Relaxed surfaces of PbPt3 (Pm-3m)

Miller indices refer to the conventional cell with roughly a = 4.1 Å. A slab's termination, or an adsorbate's site, needn't be the most stable one. Unless it was free, the lattice is the bulk crystal's, which may come from another functional.

A (221) slab (16 Pb and 48 Pt atoms), relaxed in r2SCAN:
64
Lattice="5.7888 0 0 0 17.3663 0 0 0 25.3354" pbc="T T F"
Pb 2.894 16.126 7.197
Pt 0 16.185 7.578
Pb 0 11.503 8.021
Pb 2.894 2.819 8.234
Pt 1.316 5.216 8.163
Pt 4.472 5.216 8.163
Pb 2.894 7.406 8.242
Pt 1.447 13.898 8.215
Pt 4.342 13.898 8.215
Pt 0 2.802 8.718
Pt 2.894 11.683 8.85
Pt 1.493 0.457 9.188
Pt 4.296 0.457 9.188
Pt 1.395 9.409 9.258
Pt 4.393 9.409 9.258
Pt 0 7.07 9.647
Pt 2.894 15.455 10.139
Pb 0 15.426 10.21
Pt 1.524 4.292 10.61
Pt 4.265 4.292 10.61
Pt 1.431 13.064 10.893
Pt 4.358 13.064 10.893
Pt 2.894 1.886 11.171
Pb 0 1.825 11.29
Pt 0 10.722 11.321
Pb 2.894 10.668 11.452
Pt 1.489 8.197 11.756
Pt 4.299 8.197 11.756
Pt 1.474 16.891 12.12
Pt 4.315 16.891 12.12
Pb 0 5.874 12.332
Pt 2.894 5.852 12.381
Pt 0 14.408 12.954
Pb 2.894 14.387 13.003
Pt 1.42 3.369 13.216
Pt 4.368 3.369 13.216
Pt 1.405 12.064 13.579
Pt 4.384 12.064 13.579
Pb 0 9.593 13.884
Pb 2.894 1.07 14.045
Pt 2.894 9.539 14.014
Pt 0 1.008 14.164
Pt 1.463 7.196 14.442
Pt 4.325 7.196 14.442
Pt 1.37 15.969 14.725
Pt 4.418 15.969 14.725
Pb 2.894 4.834 15.125
Pt 0 4.805 15.196
Pt 2.894 13.19 15.689
Pt 1.401 2.437 16.147
Pt 4.387 2.437 16.147
Pt 1.499 10.851 16.077
Pt 4.29 10.851 16.077
Pt 0 8.578 16.486
Pt 2.894 0.092 16.618
Pb 0 0.076 17.101
Pt 1.447 6.362 17.121
Pt 4.342 6.362 17.121
Pb 0 12.855 17.094
Pt 1.578 15.044 17.172
Pt 4.211 15.044 17.172
Pb 2.894 8.758 17.314
Pt 2.894 4.076 17.757
Pb 0 4.135 18.138

A (211) slab (14 Pb and 42 Pt atoms), relaxed in r2SCAN with the first 20 atoms held:
56
Lattice="5.7888 0 0 0 14.1795 0 0 0 26.1175" pbc="T T F"
Pt 1.447 2.363 11.388
Pt 4.342 2.363 11.388
Pt 1.447 9.453 11.388
Pt 4.342 9.453 11.388
Pb 0 4.727 12.223
Pt 2.894 4.727 12.223
Pb 0 11.816 12.223
Pt 2.894 11.816 12.223
Pt 1.447 0 13.059
Pt 4.342 0 13.059
Pt 1.447 7.09 13.059
Pt 4.342 7.09 13.059
Pt 0 2.363 13.894
Pb 2.894 2.363 13.894
Pt 0 9.453 13.894
Pb 2.894 9.453 13.894
Pt 1.447 4.727 14.73
Pt 4.342 4.727 14.73
Pt 1.447 11.816 14.73
Pt 4.342 11.816 14.73
Pb 2.894 12.27 7.211
Pt 0 12.391 7.647
Pb 0 9.598 7.988
Pt 1.485 0.409 8.165
Pt 4.303 0.409 8.165
Pt 1.457 7.28 8.33
Pt 4.332 7.28 8.33
Pb 0 2.774 8.465
Pt 2.894 9.587 8.836
Pt 2.894 2.583 8.996
Pt 1.456 4.826 9.698
Pt 4.333 4.826 9.698
Pt 1.457 11.717 9.764
Pt 4.332 11.717 9.764
Pt 0 0.032 10.567
Pb 2.894 7.14 10.631
Pb 2.894 14.175 10.551
Pt 0 7.14 10.658
Pb 0 7.039 15.486
Pt 2.894 7.04 15.459
Pb 0 0.004 15.566
Pt 2.894 14.148 15.551
Pt 1.437 2.463 16.354
Pt 4.351 2.463 16.354
Pt 1.438 9.353 16.42
Pt 4.35 9.353 16.42
Pt 0 11.596 17.121
Pt 0 4.593 17.281
Pb 2.894 11.405 17.653
Pt 1.438 6.899 17.788
Pt 4.351 6.899 17.788
Pt 1.409 13.77 17.953
Pt 4.38 13.77 17.953
Pb 2.894 4.581 18.13
Pt 2.894 1.789 18.47
Pb 0 1.91 18.906
